Relaxed structures from a DFT study of interstitial Si in GaAl7N8 (Cm)

They can include metastable forms and reference structures, such as a clean host or a free molecule. Learned potentials proposed many of the starting structures, and made any amorphous part.

A periodic cell (Al28Ga4N32Si, charge -2), relaxed in HSE06:
65
Lattice="-5.0094 -6.2314 -5.3961 5.0094 -6.2314 5.3961 -5.0098 -6.2314 5.3975" pbc="T T T"
Al -5.048 -7.735 -2.661
Al -2.471 -9.301 -1.879
N -4.373 -9.301 -1.834
N -4.398 -6.16 -1.81
Al -2.498 -6.129 -1.763
Al -2.299 -3.068 -1.811
N -1.897 -9.312 -0.068
Al -4.998 -12.49 0.035
N -6.894 -12.317 0.036
N -6.932 -9.3 0.007
Ga -4.987 -9.308 0.001
Al -4.955 -6.176 0.005
N -1.914 -6.183 -0.015
N -1.789 -3.095 0.021
Al -2.473 -10.892 0.803
Al -2.477 -7.739 0.818
N -4.365 -10.923 0.873
Al -7.5 -10.81 0.897
N 0.644 -10.848 0.861
N 0.62 -7.828 0.906
N -4.348 -7.719 0.861
N 0.553 -1.533 0.949
Al -2.32 -4.648 0.97
N 0.455 -4.758 1.115
N -1.801 -10.841 2.501
Al -5.01 -10.88 2.641
Al -5.04 -7.659 2.603
N -1.889 -7.719 2.578
Al -4.973 -13.967 2.689
N -6.882 -10.885 2.669
Al 0.059 -10.837 2.65
Al 0.013 -7.807 2.712
N -6.883 -13.884 2.796
N -1.904 -13.92 2.784
Al -0.045 -4.667 2.839
N -1.908 -4.619 2.813
Al -2.657 -9.323 3.285
N -4.59 -9.227 3.368
N 0.841 -9.329 3.451
N -4.369 -6.187 3.543
N -4.42 -15.533 3.581
Al -2.512 -15.491 3.616
N -4.386 -12.403 3.556
N 0.577 -6.256 3.649
Al -2.479 -6.235 3.624
Al 2.476 -6.241 3.628
Al -2.503 -12.136 3.745
N -2.96 -10.374 4.767
Al -4.707 -9.442 5.334
Ga 0.399 -9.392 5.347
Al -5.012 -15.559 5.369
Ga -5.009 -12.47 5.394
Si -1.775 -9.219 5.422
N 3.083 -6.232 5.375
N -1.81 -12.553 5.488
Al -2.5 -14.03 6.31
N 0.743 -7.721 6.347
Al -2.639 -11.114 6.424
N 0.824 -10.988 6.362
Al 2.632 -7.758 6.36
Al -2.612 -7.483 6.47
N -1.901 -13.938 8.075
Al 0.022 -10.86 8.056
N -1.897 -10.945 8.175
Ga -0.005 -12.44 10.754

A periodic cell (Al28Ga4N32Si, charge -4), relaxed in HSE06:
65
Lattice="-5.0094 -6.2314 -5.3961 5.0094 -6.2314 5.3961 -5.0098 -6.2314 5.3975" pbc="T T T"
Al -5.011 -7.876 -2.763
N -4.456 -6.26 -1.939
Al -2.609 -6.253 -1.932
Al -2.545 -9.388 -1.832
Al -2.505 -3.129 -1.792
N -4.419 -9.324 -1.705
N -2.305 -6.274 -0.114
Al -4.819 -6.247 -0.057
N -1.994 -12.449 -0.006
Al -0.011 -9.379 0.02
N -6.953 -9.344 -0.003
N -1.915 -9.349 -0.006
Al -0.029 -3.214 -0.031
N -1.981 -3.064 0.022
N -6.953 -12.496 0.059
Ga -5.03 -9.322 0.063
Al -5.052 -12.465 0.211
N 0.552 -1.541 0.845
Al -7.571 -10.892 0.866
Al -2.539 -10.899 0.9
N 0.573 -10.922 0.876
Al -2.485 -7.798 0.911
Al -2.473 -4.676 0.896
N -4.423 -10.876 0.986
N -4.381 -7.763 0.975
N 0.751 -8.22 1.159
Si 0.687 -6.36 1.154
N 0.897 -4.03 1.312
N -6.983 -10.896 2.627
N -6.94 -14.061 2.672
Al -5.026 -14.066 2.702
N -1.889 -14.058 2.674
N -1.888 -10.895 2.671
Al -0.004 -10.896 2.659
Al -4.96 -7.754 2.734
N -1.896 -7.802 2.726
N -1.918 -4.667 2.732
Al -5.032 -10.832 2.764
Al -0.006 -7.773 2.843
Al 0.015 -4.747 2.771
N -4.305 -12.506 3.26
Al 2.427 -6.247 3.531
N -4.401 -15.577 3.629
Al -2.497 -15.567 3.606
Al -2.454 -12.484 3.581
Al -2.481 -9.363 3.602
N 0.617 -9.404 3.628
N -4.331 -9.258 3.572
N -4.339 -6.211 3.578
Al -2.453 -6.24 3.627
N 0.579 -6.249 3.926
Ga -5.379 -11.886 4.861
N -1.678 -12.493 5.293
N -1.901 -9.398 5.372
Ga 0.004 -9.395 5.427
Ga 4.949 -6.237 5.37
Al -2.588 -7.903 6.279
Al 2.466 -7.769 6.303
Al -2.421 -13.965 6.351
Al -2.477 -11.02 6.362
N 0.641 -10.941 6.364
N 0.582 -7.829 6.354
Al 0.047 -10.911 8.128
N -1.818 -14.053 8.17
N -1.799 -10.924 8.18

A periodic cell (Al28Ga4N32Si, charge -3, net moment 1 μB), relaxed in HSE06:
65
Lattice="-5.0094 -6.2314 -5.3961 5.0094 -6.2314 5.3961 -5.0098 -6.2314 5.3975" pbc="T T T"
Al -5.031 -7.725 -2.647
Al -2.477 -9.308 -1.886
N -4.376 -9.301 -1.818
N -4.39 -6.147 -1.805
Al -2.497 -6.14 -1.779
Al -2.288 -3.067 -1.805
N -1.906 -9.308 -0.074
N -6.904 -12.331 0.032
N -6.937 -9.314 0.018
Ga -4.992 -9.294 0.016
N -1.914 -6.175 -0.028
N -1.764 -3.094 0.021
Al -2.481 -10.897 0.789
N -4.352 -7.683 0.847
Al -2.481 -7.727 0.805
N -4.374 -10.923 0.868
Al -7.505 -10.829 0.905
N 0.641 -10.834 0.883
N 0.614 -7.831 0.908
Al -2.308 -4.64 0.971
N 0.552 -1.524 0.961
N 0.447 -4.764 1.14
N -1.818 -10.852 2.477
Al -5.003 -10.882 2.646
N -1.883 -7.705 2.555
Al -5.043 -7.642 2.591
Al -4.981 -13.988 2.664
N -6.879 -10.887 2.67
Al 0.035 -10.817 2.688
Al 0.011 -7.797 2.716
N -6.895 -13.903 2.78
N -1.882 -13.926 2.805
N -1.908 -4.622 2.823
Al -0.047 -4.668 2.857
Al -2.668 -9.324 3.281
N -4.602 -9.21 3.34
N -4.413 -12.437 3.54
N 0.853 -9.305 3.462
N -4.365 -6.179 3.542
N -4.416 -15.534 3.592
Al -2.507 -15.491 3.624
Al -2.479 -6.247 3.624
Al 2.482 -6.241 3.628
N 0.584 -6.254 3.663
Al -2.529 -12.128 3.753
N -3.049 -10.455 4.717
Al -4.685 -9.446 5.33
Al -5.02 -15.559 5.375
Ga -5.004 -12.461 5.39
Al 0.028 -12.352 5.395
Si -1.789 -9.292 5.366
Ga 0.381 -9.335 5.375
Al 0.006 -6.284 5.443
N 3.105 -6.226 5.363
N -1.828 -12.578 5.493
Al -2.508 -14.04 6.317
Al -2.644 -11.113 6.416
N 0.838 -10.959 6.375
N 0.835 -7.675 6.377
Al 2.691 -7.749 6.373
Al -2.582 -7.555 6.425
N -1.903 -13.937 8.075
Al 0.025 -10.852 8.06
N -1.889 -10.949 8.184
Ga 0.014 -12.43 10.765

A periodic cell (Al28Ga4N32Si, charge +4), relaxed in DD-RSH-CAM:
65
Lattice="-5.0094 -6.2314 -5.3961 5.0094 -6.2314 5.3961 -5.0098 -6.2314 5.3975" pbc="T T T"
Al -4.332 -7.788 -2.726
Si -6.509 -9.399 -1.888
N -4.743 -9.373 -1.852
Al -1.967 -9.395 -1.782
N -4.379 -6.225 -1.778
Al -2.491 -6.137 -1.768
Al -2.44 -3.139 -1.793
N -7.03 -9.31 -0.195
Al -4.962 -6.233 0.011
N -1.935 -6.233 0.011
Ga -0.023 -6.208 0.007
N -1.883 -3.132 0.018
Ga -4.803 -9.368 0.097
N -2.024 -9.385 0.067
Al -0.172 -9.482 0.159
N -4.4 -11.005 0.923
Al -2.522 -10.987 0.92
Al -7.504 -10.93 0.852
N 0.63 -10.929 0.92
N -4.392 -7.753 0.943
Al -2.506 -7.771 0.929
Al -2.483 -4.656 0.909
N 0.675 -4.672 0.869
N 0.654 -1.625 0.857
Al -5.234 -13.957 2.513
Al 0.169 -4.811 2.618
N -7.151 -14.007 2.659
N -6.856 -10.913 2.659
Al -4.966 -10.941 2.705
N -1.845 -10.905 2.665
Al 0.055 -10.927 2.695
Al -4.943 -7.809 2.744
N -1.835 -7.788 2.671
Al 0.064 -7.84 2.67
N -1.783 -4.656 2.694
N -2.169 -14.189 2.854
N 0.68 -9.376 3.514
N -4.896 -15.508 3.637
N -4.329 -12.634 3.573
Al -2.329 -12.393 3.565
N -4.367 -9.397 3.584
Al -2.467 -9.354 3.56
N 0.665 -6.302 3.552
Al 2.549 -6.284 3.623
N -4.339 -6.231 3.561
Al -2.449 -6.227 3.575
Al -3.534 -14.423 4.249
Ga 0.027 -9.386 5.34
Al 0.017 -6.262 5.328
N -1.868 -12.499 5.374
Al -4.988 -9.374 5.378
N -1.911 -9.381 5.351
Ga -5.012 -6.275 5.389
N 3.058 -6.295 5.438
N -1.871 -6.222 5.352
N -4.277 -14.127 6.138
Al -2.487 -7.804 6.134
Al -2.455 -10.919 6.267
N 0.647 -10.94 6.324
Al 2.46 -7.856 6.325
N 0.563 -7.779 6.268
Al -2.331 -13.996 6.395
N -1.826 -14.053 8.134
N -1.901 -10.974 8.077
Al 0.026 -10.958 8.073

A periodic cell (Al28Ga4N32Si, charge +3, net moment 1 μB), relaxed in DD-RSH-CAM:
65
Lattice="-5.0094 -6.2314 -5.3961 5.0094 -6.2314 5.3961 -5.0098 -6.2314 5.3975" pbc="T T T"
Al -4.973 -7.789 -2.712
Al -2.406 -6.261 -1.98
N -4.389 -9.373 -1.858
Al -2.469 -9.399 -1.854
N -4.303 -6.251 -1.876
Al -2.519 -3.154 -1.813
N -1.859 -9.434 -0.07
Al -4.098 -6.289 -0.075
N -6.877 -12.477 0.039
Al -4.994 -12.495 0.047
Ga -4.961 -9.363 0.01
N -6.912 -9.315 0.034
N -2.093 -6.271 -0.045
N -1.932 -3.062 -0.036
N -4.367 -10.962 0.911
Al -7.485 -10.906 0.89
Al -2.484 -10.948 0.889
N 0.646 -10.893 0.913
Al -2.385 -7.947 0.927
N 0.545 -7.875 0.917
N -4.26 -7.826 0.908
Al -1.867 -4.641 0.857
N 0.183 -4.638 0.89
N 0.614 -1.588 0.906
Al -5.002 -7.76 2.646
N -6.861 -14.092 2.663
Al -4.969 -14.065 2.673
N -1.854 -13.969 2.71
N -6.869 -10.901 2.674
Al -4.985 -10.9 2.673
N -1.885 -10.918 2.692
Al 0.018 -10.932 2.686
N -1.851 -7.851 2.697
Al 0.011 -7.858 2.72
N -2.053 -4.67 2.73
Al -0.044 -4.697 2.807
N -4.387 -12.479 3.542
N -4.297 -15.546 3.615
Al -2.468 -12.43 3.609
Al -2.529 -9.373 3.553
N 0.609 -9.402 3.585
N -4.426 -9.334 3.552
N -4.277 -6.278 3.587
N 0.515 -6.27 3.611
Al 2.4 -6.293 3.619
Al -2.407 -15.439 3.669
Al -2.394 -6.375 3.668
Ga -5.026 -12.598 5.317
Al -5.079 -9.195 5.283
Al -4.984 -15.654 5.368
N -2.062 -9.352 5.368
Ga -0.078 -9.368 5.383
N 3.058 -6.251 5.359
N -2.151 -12.343 5.541
Al -2.98 -10.732 6.189
Al -2.588 -14.071 6.332
N 0.383 -11.035 6.35
Al -2.511 -7.786 6.29
N 0.614 -7.819 6.305
Al 2.497 -7.779 6.305
Si -1.066 -11.898 6.847
N -2.14 -11.003 7.894
N -1.95 -14.037 8.099
Al 0.926 -10.893 8.145
Ga 0.005 -12.45 10.778

A periodic cell (Al28Ga4N32Si, charge +2), relaxed in DD-RSH-CAM:
65
Lattice="-5.0094 -6.2314 -5.3961 5.0094 -6.2314 5.3961 -5.0098 -6.2314 5.3975" pbc="T T T"
Ga -4.992 -6.233 -5.368
Al -5.004 -7.772 -2.709
Al -2.544 -6.233 -1.868
N -4.373 -9.312 -1.824
Al -2.453 -9.314 -1.791
N -4.399 -6.233 -1.846
Al -2.452 -3.151 -1.791
N -6.905 -12.464 0.004
N -6.956 -9.317 0.017
Ga -4.997 -9.336 0.011
N -1.891 -9.323 0.018
Al -0.001 -9.332 0.013
Al -4.909 -6.233 -0.036
N -2.061 -6.233 -0.025
N -1.891 -3.142 0.018
Al 0 -3.133 0.012
Al -7.501 -10.892 0.903
N -4.382 -10.944 0.874
Al -2.486 -10.904 0.881
N 0.625 -10.843 0.918
N -4.403 -7.764 0.938
Al -2.535 -7.81 0.913
Al -2.535 -4.656 0.913
N 0.625 -1.622 0.918
N 0.516 -7.69 1.009
N 0.515 -4.774 1.008
Si 1.128 -6.231 1.804
N -6.891 -14.004 2.689
Al -5.001 -14.018 2.651
N -1.888 -14.027 2.671
N -6.891 -10.924 2.689
Al -5.001 -10.911 2.651
N -1.888 -10.902 2.671
Al 0.005 -10.924 2.687
Al -4.907 -7.834 2.749
N -2.012 -7.83 2.738
N -2.012 -4.635 2.739
Al -0.204 -7.973 2.807
Al -0.204 -4.493 2.807
N -4.36 -12.464 3.502
N 0.471 -6.233 3.451
Al 2.776 -6.233 3.532
N -4.403 -15.504 3.639
Al -2.541 -15.504 3.63
Al -2.443 -12.464 3.556
N -4.402 -9.424 3.638
Al -2.54 -9.425 3.63
N 0.637 -9.385 3.572
N -4.393 -6.233 3.588
Al -2.523 -6.233 3.632
Ga -5.218 -12.464 5.151
N -1.769 -12.464 5.293
N -1.947 -9.38 5.413
Ga 0.012 -9.36 5.407
Al -0.001 -6.233 5.393
N 3.067 -6.233 5.372
Al -2.245 -13.959 6.344
Al -2.243 -10.968 6.344
N 0.606 -10.933 6.334
Al -2.491 -7.805 6.3
N 0.627 -7.753 6.271
Al 2.524 -7.793 6.277
Al 0.103 -10.863 8.145
N -1.76 -14.112 8.159
N -1.759 -10.816 8.159

A periodic cell (Al28Ga4N32Si, charge +1, net moment 1 μB), relaxed in DD-RSH-CAM:
65
Lattice="-5.0094 -6.2314 -5.3961 5.0094 -6.2314 5.3961 -5.0098 -6.2314 5.3975" pbc="T T T"
Al -4.971 -7.794 -2.705
N -4.341 -9.294 -1.791
Al -2.469 -9.307 -1.782
N -4.465 -6.213 -1.783
Al -2.548 -6.182 -1.796
Al -4.993 -12.462 0.005
N -1.959 -12.432 0.013
Al 0.023 -9.474 0.03
N -6.863 -9.417 -0.032
Ga -4.952 -9.358 0.013
N -1.884 -9.289 0.023
N -1.957 -3.079 0.012
Al -0.049 -3.032 0.001
Ga -0.012 -0.019 0
N -2.2 -6.043 0.08
Si -0.614 -5.816 0.745
N 0.641 -10.965 0.921
Al -7.491 -10.928 0.901
N -4.372 -10.931 0.925
Al -2.495 -10.871 0.903
Al -2.563 -7.765 0.943
N -4.455 -7.735 0.943
N 0.617 -1.566 0.919
N 0.912 -8.221 1.02
Al -2.755 -4.487 0.962
N 0.495 -4.462 1.03
Al -5.02 -14.049 2.597
Al 0.011 -7.748 2.634
N -1.84 -14.059 2.665
N -6.912 -13.971 2.718
N -6.898 -10.898 2.714
Al -4.985 -10.922 2.701
Al 0.04 -10.866 2.683
N -1.843 -10.839 2.671
N -1.927 -7.79 2.708
N -1.937 -4.642 2.686
Al -4.973 -7.781 2.753
Al -0.005 -4.602 2.839
N -4.184 -12.534 3.264
Al -2.322 -12.441 3.424
N -4.422 -15.559 3.606
Al -2.495 -15.558 3.608
N -4.423 -9.366 3.617
Al -2.525 -9.342 3.599
N 0.611 -9.324 3.557
Al 2.499 -9.333 3.608
N -4.385 -6.208 3.565
Al -2.491 -6.219 3.601
N 0.606 -6.208 3.614
Al 2.492 -6.22 3.618
Ga -4.14 -13.124 5.043
Ga -0.09 -9.319 5.336
N -2.058 -12.503 5.384
Al -0.036 -12.446 5.408
N -2.022 -9.345 5.404
N -1.885 -6.238 5.392
Al -2.571 -10.873 6.332
N 0.432 -10.889 6.336
Al -2.518 -7.764 6.298
N 0.595 -7.791 6.255
Al 2.484 -7.756 6.291
Al -2.29 -14.186 6.409
N -1.946 -10.89 8.117
Al -0.061 -10.901 8.129
N -1.834 -14.006 8.182

A periodic cell (Al28Ga4N32Si), relaxed in DD-RSH-CAM:
65
Lattice="-5.0094 -6.2314 -5.3961 5.0094 -6.2314 5.3961 -5.0098 -6.2314 5.3975" pbc="T T T"
Al -5.091 -7.826 -2.796
Al -2.753 -6.26 -2.035
N -4.596 -6.252 -1.902
N -4.406 -9.279 -1.817
Al -2.515 -9.339 -1.841
Al -2.517 -3.144 -1.829
N -2.252 -6.226 -0.244
N -6.936 -9.409 -0.092
Ga -5.006 -9.335 -0.034
N -1.903 -9.309 -0.036
N -2.005 -3.079 -0.015
Al -7.574 -10.933 0.797
N -4.409 -10.914 0.842
Al -2.541 -7.77 0.818
Al -2.593 -4.641 0.83
N 0.542 -1.644 0.83
Al -2.523 -10.884 0.851
N 0.558 -10.916 0.851
N -4.455 -7.732 0.891
N 0.85 -8.116 1.137
N 0.913 -4.395 1.201
N -6.988 -14.036 2.599
Al -5.08 -14.043 2.604
N -7.005 -10.917 2.576
Al -0.073 -10.909 2.623
Al -5.058 -10.821 2.603
N -1.882 -7.777 2.603
N -1.906 -4.664 2.612
N -1.967 -14.02 2.657
N -1.958 -10.903 2.651
Al -4.967 -7.756 2.698
Al -0.003 -7.885 2.762
Al 0.003 -4.598 2.764
N -4.501 -12.465 3.331
Al -2.537 -15.57 3.53
Al -2.581 -12.464 3.532
N -4.374 -9.3 3.502
Al -2.52 -9.334 3.519
N -4.347 -6.218 3.535
Al -2.469 -6.231 3.527
N 0.586 -6.246 3.548
N -4.428 -15.544 3.571
N 0.599 -9.43 3.568
Al 2.513 -6.237 3.573
Si -5.635 -11.912 4.682
Al -0.037 -12.465 5.339
Al -5.061 -9.54 5.302
N -1.916 -9.319 5.299
N -1.927 -6.252 5.329
Al -4.999 -15.575 5.382
N -2.041 -12.485 5.41
Ga 0.005 -9.342 5.363
Al -0.024 -6.227 5.37
N 3.019 -6.218 5.366
Ga -4.227 -12.52 6.152
Al -2.581 -7.82 6.199
Al -2.33 -14.185 6.35
N 0.523 -10.948 6.307
N 0.575 -7.757 6.256
Al 2.458 -7.768 6.259
Al -2.314 -10.781 6.36
N -1.836 -14.034 8.135
Al 0.032 -10.905 8.123
N -1.82 -10.908 8.159
Ga -0.04 -12.509 10.742

A periodic cell (Al28Ga4N32Si, charge -1, net moment 1 μB), relaxed in DD-RSH-CAM:
65
Lattice="-5.0094 -6.2314 -5.3961 5.0094 -6.2314 5.3961 -5.0098 -6.2314 5.3975" pbc="T T T"
Al -5.02 -7.757 -2.668
N -4.371 -9.319 -1.841
Al -2.475 -9.295 -1.847
N -4.412 -6.174 -1.804
Al -2.286 -3.07 -1.843
Al -2.516 -6.128 -1.718
N -6.903 -12.27 0.024
N -6.941 -9.282 -0.002
Ga -4.992 -9.318 -0.004
N -1.903 -9.328 -0.037
N -1.924 -6.206 0.022
N -1.811 -3.094 0.007
Al -2.482 -10.91 0.815
N -4.368 -10.929 0.872
Al -7.518 -10.78 0.899
N 0.625 -10.844 0.876
Al -2.491 -7.758 0.858
N 0.61 -7.832 0.91
N -4.366 -7.722 0.865
Al -2.32 -4.66 0.969
N 0.588 -1.516 0.951
Al -7.602 -13.605 1.146
N 0.445 -4.768 1.069
Al -5.03 -10.917 2.627
N -1.844 -10.899 2.556
Al -5.036 -7.686 2.609
Al -4.976 -13.977 2.687
N -1.881 -13.972 2.748
N -6.895 -10.91 2.67
Al 0.046 -10.853 2.661
N -1.91 -7.786 2.662
Al 0.02 -7.817 2.717
Al -0.035 -4.679 2.807
N -1.898 -4.634 2.795
N -6.886 -13.873 2.855
Al -2.704 -9.4 3.28
N -4.61 -9.279 3.367
N 0.85 -9.342 3.429
N -4.377 -6.195 3.533
N -4.421 -15.544 3.581
Al -2.514 -15.526 3.608
N -4.36 -12.413 3.557
Al -2.468 -12.348 3.625
N 0.584 -6.257 3.632
Al -2.489 -6.221 3.624
Al 2.484 -6.221 3.596
N -2.909 -10.024 4.952
Al -4.724 -9.406 5.349
Ga 0.509 -9.394 5.331
N 3.091 -6.219 5.349
Al -5.016 -15.562 5.374
Ga -5.024 -12.493 5.38
N -1.861 -12.517 5.42
Al 0.037 -12.414 5.398
Al 0.012 -6.253 5.416
Si -1.641 -9.058 5.516
Al -2.51 -14.015 6.294
Al 2.636 -7.751 6.327
Al -2.682 -11.129 6.369
N 0.82 -11 6.352
N 0.764 -7.698 6.353
Al 0.025 -10.863 8.042
N -1.895 -13.928 8.053
N -1.91 -10.903 8.092
Ga 0.003 -12.43 10.75

A periodic cell (Al28Ga4N32Si, charge -2), relaxed in DD-RSH-CAM:
65
Lattice="-5.0094 -6.2314 -5.3961 5.0094 -6.2314 5.3961 -5.0098 -6.2314 5.3975" pbc="T T T"
Al -5.047 -7.736 -2.661
Al -2.471 -9.302 -1.878
N -4.373 -9.302 -1.835
N -4.397 -6.16 -1.809
Al -2.498 -6.13 -1.762
Al -2.302 -3.068 -1.817
N -1.898 -9.313 -0.067
Al -4.997 -12.487 0.034
N -6.896 -12.315 0.038
N -6.934 -9.3 0.007
Ga -4.986 -9.307 0
Al -4.956 -6.177 0.007
N -1.917 -6.184 -0.015
N -1.799 -3.096 0.019
Al -2.473 -10.893 0.804
Al -2.479 -7.738 0.819
N -4.365 -10.923 0.876
Al -7.502 -10.809 0.897
N 0.644 -10.845 0.863
N 0.622 -7.829 0.907
N -4.349 -7.717 0.863
Al -2.324 -4.652 0.97
N 0.556 -1.531 0.951
N 0.458 -4.756 1.114
N -1.803 -10.843 2.502
Al -5.012 -10.88 2.641
Al -5.038 -7.663 2.605
N -1.89 -7.723 2.577
Al -4.971 -13.965 2.69
N -6.883 -10.886 2.668
Al 0.058 -10.837 2.651
Al 0.013 -7.807 2.712
N -6.883 -13.882 2.796
N -1.901 -13.926 2.781
Al -0.044 -4.667 2.834
N -1.905 -4.622 2.81
Al -2.658 -9.329 3.286
N 0.841 -9.329 3.449
N -4.588 -9.229 3.368
N -4.369 -6.188 3.541
N -4.419 -15.533 3.582
Al -2.511 -15.495 3.616
N -4.387 -12.401 3.556
N 0.578 -6.255 3.648
Al -2.479 -6.235 3.622
Al 2.478 -6.241 3.627
Al -2.506 -12.135 3.746
N -2.96 -10.37 4.769
Al -4.705 -9.441 5.335
Ga 0.414 -9.388 5.349
Al -5.011 -15.557 5.37
Ga -5.01 -12.469 5.396
Si -1.776 -9.22 5.421
N 3.082 -6.23 5.373
N -1.813 -12.553 5.487
Al -2.499 -14.03 6.31
N 0.744 -7.715 6.349
Al -2.64 -11.114 6.42
N 0.823 -10.99 6.363
Al 2.631 -7.754 6.361
Al -2.61 -7.482 6.471
N -1.899 -13.939 8.075
Al 0.022 -10.861 8.056
N -1.899 -10.946 8.172
Ga -0.004 -12.438 10.754

A periodic cell (Al28Ga4N32Si, charge -4), relaxed in DD-RSH-CAM:
65
Lattice="-5.0094 -6.2314 -5.3961 5.0094 -6.2314 5.3961 -5.0098 -6.2314 5.3975" pbc="T T T"
Al -5.013 -7.874 -2.762
N -4.458 -6.259 -1.937
Al -2.617 -6.253 -1.932
Al -2.542 -9.386 -1.829
Al -2.504 -3.131 -1.79
N -4.415 -9.322 -1.711
N -2.309 -6.27 -0.116
Al -4.824 -6.246 -0.055
N -1.993 -12.449 -0.002
Al -0.007 -9.378 0.025
N -6.952 -9.346 -0.003
N -1.913 -9.347 -0.002
Al -0.027 -3.215 -0.03
N -1.983 -3.062 0.025
N -6.952 -12.494 0.056
Ga -5.026 -9.322 0.058
Al -5.049 -12.464 0.205
N 0.555 -1.544 0.849
Al -7.57 -10.892 0.867
Al -2.537 -10.899 0.902
N 0.575 -10.921 0.879
Al -2.488 -7.793 0.909
Al -2.48 -4.675 0.896
N -4.421 -10.877 0.983
N -4.382 -7.762 0.974
N 0.757 -8.224 1.166
Si 0.689 -6.37 1.152
N 0.895 -4.04 1.306
N -6.983 -10.899 2.627
N -6.94 -14.059 2.672
Al -5.024 -14.063 2.699
N -1.89 -14.058 2.676
N -1.888 -10.893 2.673
Al -0.004 -10.896 2.659
Al -4.958 -7.754 2.732
N -1.896 -7.802 2.726
N -1.919 -4.666 2.732
Al -5.03 -10.83 2.758
Al -0.007 -7.778 2.843
Al 0.015 -4.745 2.766
N -4.308 -12.502 3.256
Al 2.43 -6.247 3.534
N -4.402 -15.575 3.63
Al -2.498 -15.567 3.607
Al -2.455 -12.484 3.581
Al -2.482 -9.361 3.603
N 0.618 -9.406 3.629
N -4.33 -9.257 3.57
N -4.34 -6.21 3.576
Al -2.454 -6.239 3.624
N 0.58 -6.251 3.922
Ga -5.384 -11.899 4.855
N -1.68 -12.493 5.294
N -1.902 -9.395 5.372
Ga 0.004 -9.393 5.428
Ga 4.954 -6.238 5.373
Al -2.587 -7.9 6.279
Al 2.465 -7.768 6.305
Al -2.419 -13.97 6.354
Al -2.478 -11.017 6.365
N 0.638 -10.942 6.367
N 0.582 -7.825 6.353
Al 0.045 -10.91 8.13
N -1.815 -14.055 8.172
N -1.8 -10.923 8.182

A periodic cell (Al28Ga4N32Si, charge -3, net moment 1 μB), relaxed in DD-RSH-CAM:
65
Lattice="-5.0094 -6.2314 -5.3961 5.0094 -6.2314 5.3961 -5.0098 -6.2314 5.3975" pbc="T T T"
Al -5.028 -7.727 -2.651
Al -2.477 -9.308 -1.882
N -4.375 -9.302 -1.821
N -4.393 -6.148 -1.804
Al -2.498 -6.139 -1.777
Al -2.293 -3.067 -1.808
N -1.905 -9.307 -0.069
Al -5 -12.512 0.046
N -6.905 -12.327 0.033
N -6.938 -9.313 0.017
Ga -4.99 -9.296 0.012
N -1.915 -6.175 -0.027
N -1.769 -3.095 0.02
Al -2.481 -10.899 0.791
N -4.355 -7.686 0.848
Al -2.484 -7.723 0.808
N -4.374 -10.921 0.869
Al -7.507 -10.826 0.904
N 0.64 -10.832 0.883
N 0.615 -7.827 0.909
Al -2.317 -4.643 0.969
N 0.555 -1.524 0.96
N 0.451 -4.763 1.141
N -1.819 -10.852 2.478
Al -5.004 -10.883 2.645
N -1.884 -7.707 2.555
Al -5.041 -7.645 2.592
Al -4.979 -13.984 2.666
N -6.879 -10.886 2.67
Al 0.037 -10.816 2.687
Al 0.012 -7.8 2.715
N -6.895 -13.901 2.783
N -1.876 -13.934 2.799
N -1.905 -4.621 2.817
Al -0.046 -4.667 2.855
Al -2.667 -9.328 3.284
N -4.599 -9.212 3.337
N -4.415 -12.433 3.541
N 0.852 -9.306 3.462
N -4.366 -6.182 3.542
N -4.418 -15.535 3.591
Al -2.508 -15.493 3.622
Al -2.481 -6.244 3.621
Al 2.483 -6.243 3.631
N 0.583 -6.254 3.66
Al -2.534 -12.124 3.754
N -3.044 -10.453 4.719
Al -4.677 -9.45 5.33
Al -5.017 -15.555 5.377
Ga -5.005 -12.459 5.391
Al 0.029 -12.355 5.398
Si -1.786 -9.292 5.366
Ga 0.39 -9.333 5.376
N 3.106 -6.225 5.364
N -1.831 -12.578 5.493
Al -2.508 -14.042 6.316
Al -2.643 -11.111 6.413
N 0.832 -10.958 6.376
N 0.831 -7.675 6.377
Al 2.684 -7.746 6.371
Al -2.58 -7.553 6.428
N -1.9 -13.938 8.075
Al 0.025 -10.857 8.062
N -1.892 -10.951 8.185
Ga 0.016 -12.43 10.766

A periodic cell (Al28Ga4N32Si, charge +3, atomic moments summing to 0.6 μB), relaxed in r2SCAN:
65
Lattice="-5.0094 -6.2314 -5.3961 5.0094 -6.2314 5.3961 -5.0098 -6.2314 5.3975" pbc="T T T"
Al -4.089 -7.774 -2.648
N -4.28 -9.395 -1.808
N -4.302 -6.195 -1.781
Al -2.465 -3.084 -1.785
Al -2.395 -9.492 -1.727
Al -2.408 -6.091 -1.729
Al -5.079 -12.311 -0.113
N -6.946 -12.41 -0.035
N -6.961 -9.366 -0.036
N -1.868 -9.36 0.04
Al 0.015 -9.379 0.044
Ga -5.008 -9.334 -0.013
Al -4.986 -6.306 -0.03
N -1.902 -6.202 0.034
N -2.138 -3 0.138
Al -7.522 -10.896 0.91
N -4.395 -10.934 0.909
Al -2.51 -10.902 0.893
N 0.615 -10.933 0.908
N -4.363 -7.776 0.915
Al -2.475 -7.791 0.892
N 0.644 -7.847 0.91
Al -2.583 -4.722 0.932
N 0.747 -4.715 0.909
N 0.398 -1.675 0.946
Si -1.048 -2.561 1.456
N -2.129 -14.116 2.502
Al 0.003 -4.647 2.648
N -7.065 -14.019 2.736
N -1.852 -10.977 2.663
N -6.864 -10.853 2.708
Al -4.975 -10.905 2.686
Al 0.037 -10.949 2.673
Al -4.995 -7.816 2.686
N -1.858 -7.784 2.676
Al 0.025 -7.782 2.672
N -1.948 -4.692 2.703
Al -5.061 -14.044 2.809
Al -2.41 -9.377 3.418
N -4.387 -12.489 3.538
Al -2.468 -12.518 3.543
N -4.309 -9.365 3.518
N 0.625 -9.362 3.54
N -4.492 -15.615 3.611
Al -2.605 -15.638 3.62
N -4.401 -6.284 3.582
Al -2.52 -6.27 3.585
Al 2.481 -6.257 3.552
N 0.585 -6.218 3.552
N -1.859 -12.551 5.325
Ga -0.023 -9.484 5.313
Al -4.105 -9.405 5.319
Ga -4.963 -12.482 5.406
N -2.098 -9.392 5.351
N 2.95 -6.237 5.367
Ga 4.931 -6.246 5.379
Al 2.033 -7.623 6.188
Al -2.483 -14.061 6.286
Al -2.385 -11.065 6.322
N 0.547 -10.989 6.313
Al -1.877 -7.76 6.255
N 0.179 -7.754 6.289
N -1.885 -14.033 8.089
N -1.851 -10.965 8.092
Al 0.012 -10.97 8.116
